Relaxed structures: MgYGe

In MgYGe, one Ge atom in 10 was replaced by Al, Sn or Sb. All runs used one cell of 30 atoms, in which the atoms and the lattice relaxed.

MgYGe (I4/mmm), relaxed in HSE06:
{"group": "I4/mmm", "cell": {"a": 4.181, "c": 15.268}, "sites": [["Ge", "4e", 0, 0, 0.365], ["Mg", "4c", 0, 0.5, 0], ["Y", "4e", 0, 0, 0.1696]]}

Al substituting for Ge in MgYGe (I4/mmm), 1 in 10, relaxed in r2SCAN:
{"group": "I4", "cell": {"a": 9.374, "c": 15.313}, "sites": [["Al", "2a", 0, 0, 0.5676], ["Ge", "2a", 0, 0, 0.8364], ["Ge", "8c", 0.1004, 0.3, 0.065], ["Ge", "8c", 0.1007, 0.3007, 0.3334], ["Mg", "4b", 0, 0.5, 0.2008], ["Mg", "8c", 0.0993, 0.8001, 0.2003], ["Mg", "8c", 0.1003, 0.7991, 0.7001], ["Y", "2a", 0, 0, 0.0307], ["Y", "2a", 0, 0, 0.3683], ["Y", "8c", 0.1003, 0.2997, 0.8702], ["Y", "8c", 0.1017, 0.3047, 0.5298]]}

Al substituting for Ge in MgYGe (I4/mmm), 1 in 10, relaxed in PBEsol:
{"group": "I4", "cell": {"a": 9.286, "c": 15.187}, "sites": [["Al", "2a", 0, 0, 0.5665], ["Ge", "2a", 0, 0, 0.8367], ["Ge", "8c", 0.1006, 0.3005, 0.3343], ["Ge", "8c", 0.1012, 0.3, 0.0641], ["Mg", "4b", 0, 0.5, 0.2008], ["Mg", "8c", 0.0992, 0.8001, 0.2003], ["Mg", "8c", 0.1006, 0.7989, 0.7005], ["Y", "2a", 0, 0, 0.0302], ["Y", "2a", 0, 0, 0.3684], ["Y", "8c", 0.1003, 0.2997, 0.8707], ["Y", "8c", 0.1018, 0.3057, 0.5292]]}

Al substituting for Ge in MgYGe (I4/mmm), 1 in 10, relaxed in HSE06:
{"group": "I4", "cell": {"a": 9.371, "c": 15.325}, "sites": [["Al", "2a", 0, 0, 0.5675], ["Ge", "2a", 0, 0, 0.8367], ["Ge", "8c", 0.1003, 0.3001, 0.065], ["Ge", "8c", 0.1007, 0.3007, 0.3335], ["Mg", "4b", 0, 0.5, 0.2007], ["Mg", "8c", 0.0994, 0.8002, 0.2003], ["Mg", "8c", 0.1002, 0.7991, 0.7], ["Y", "2a", 0, 0, 0.0307], ["Y", "2a", 0, 0, 0.3683], ["Y", "8c", 0.1001, 0.2996, 0.8702], ["Y", "8c", 0.1018, 0.3048, 0.5298]]}

Sn substituting for Ge in MgYGe (I4/mmm), 1 in 10, relaxed in r2SCAN:
{"group": "I4", "cell": {"a": 9.402, "c": 15.328}, "sites": [["Ge", "2a", 0, 0, 0.8355], ["Ge", "8c", 0.1, 0.3003, 0.3346], ["Ge", "8c", 0.1014, 0.2991, 0.0651], ["Mg", "4b", 0, 0.5, 0.201], ["Mg", "8c", 0.0988, 0.7993, 0.1996], ["Mg", "8c", 0.1015, 0.7973, 0.7017], ["Sn", "2a", 0, 0, 0.5645], ["Y", "2a", 0, 0, 0.0306], ["Y", "2a", 0, 0, 0.365], ["Y", "8c", 0.1009, 0.2998, 0.8697], ["Y", "8c", 0.1021, 0.3079, 0.5298]]}

Sn substituting for Ge in MgYGe (I4/mmm), 1 in 10, relaxed in PBEsol:
{"group": "I4", "cell": {"a": 9.312, "c": 15.204}, "sites": [["Ge", "2a", 0, 0, 0.8361], ["Ge", "8c", 0.0999, 0.3002, 0.3353], ["Ge", "8c", 0.1018, 0.2991, 0.0644], ["Mg", "4b", 0, 0.5, 0.2008], ["Mg", "8c", 0.0988, 0.7994, 0.1996], ["Mg", "8c", 0.1015, 0.7974, 0.7019], ["Sn", "2a", 0, 0, 0.5639], ["Y", "2a", 0, 0, 0.03], ["Y", "2a", 0, 0, 0.3653], ["Y", "8c", 0.1008, 0.2998, 0.8704], ["Y", "8c", 0.1021, 0.308, 0.5291]]}

Sn substituting for Ge in MgYGe (I4/mmm), 1 in 10, relaxed in HSE06:
{"group": "I4", "cell": {"a": 9.396, "c": 15.34}, "sites": [["Ge", "2a", 0, 0, 0.8356], ["Ge", "8c", 0.1, 0.3003, 0.3349], ["Ge", "8c", 0.1014, 0.2992, 0.0649], ["Mg", "4b", 0, 0.5, 0.2009], ["Mg", "8c", 0.0988, 0.7993, 0.1996], ["Mg", "8c", 0.1014, 0.7974, 0.7017], ["Sn", "2a", 0, 0, 0.5644], ["Y", "2a", 0, 0, 0.0307], ["Y", "2a", 0, 0, 0.3651], ["Y", "8c", 0.1009, 0.2997, 0.8697], ["Y", "8c", 0.1021, 0.3078, 0.5299]]}

Sb substituting for Ge in MgYGe (I4/mmm), 1 in 10, relaxed in r2SCAN:
{"group": "I4", "cell": {"a": 9.397, "c": 15.311}, "sites": [["Ge", "2a", 0, 0, 0.8342], ["Ge", "8c", 0.0996, 0.2998, 0.3355], ["Ge", "8c", 0.1024, 0.2991, 0.0647], ["Mg", "4b", 0, 0.5, 0.2008], ["Mg", "8c", 0.0979, 0.7992, 0.1993], ["Mg", "8c", 0.1029, 0.7958, 0.7032], ["Sb", "2a", 0, 0, 0.5632], ["Y", "2a", 0, 0, 0.0301], ["Y", "2a", 0, 0, 0.364], ["Y", "8c", 0.101, 0.3001, 0.8693], ["Y", "8c", 0.102, 0.3088, 0.5297]]}

Sb substituting for Ge in MgYGe (I4/mmm), 1 in 10, relaxed in PBEsol:
{"group": "I4", "cell": {"a": 9.309, "c": 15.189}, "sites": [["Ge", "2a", 0, 0, 0.835], ["Ge", "8c", 0.0995, 0.2997, 0.3362], ["Ge", "8c", 0.1026, 0.2991, 0.0641], ["Mg", "4b", 0, 0.5, 0.2006], ["Mg", "8c", 0.0981, 0.7993, 0.1992], ["Mg", "8c", 0.1027, 0.7962, 0.7031], ["Sb", "2a", 0, 0, 0.5625], ["Y", "2a", 0, 0, 0.0296], ["Y", "2a", 0, 0, 0.3644], ["Y", "8c", 0.1009, 0.3001, 0.87], ["Y", "8c", 0.1018, 0.3085, 0.5292]]}

Sb substituting for Ge in MgYGe (I4/mmm), 1 in 10, relaxed in HSE06:
{"group": "I4", "cell": {"a": 9.391, "c": 15.319}, "sites": [["Ge", "2a", 0, 0, 0.8343], ["Ge", "8c", 0.0996, 0.2998, 0.3357], ["Ge", "8c", 0.1025, 0.2992, 0.0645], ["Mg", "4b", 0, 0.5, 0.2008], ["Mg", "8c", 0.0979, 0.7993, 0.1993], ["Mg", "8c", 0.1028, 0.7959, 0.7032], ["Sb", "2a", 0, 0, 0.5629], ["Y", "2a", 0, 0, 0.0301], ["Y", "2a", 0, 0, 0.3641], ["Y", "8c", 0.101, 0.3001, 0.8693], ["Y", "8c", 0.1019, 0.3086, 0.5298]]}
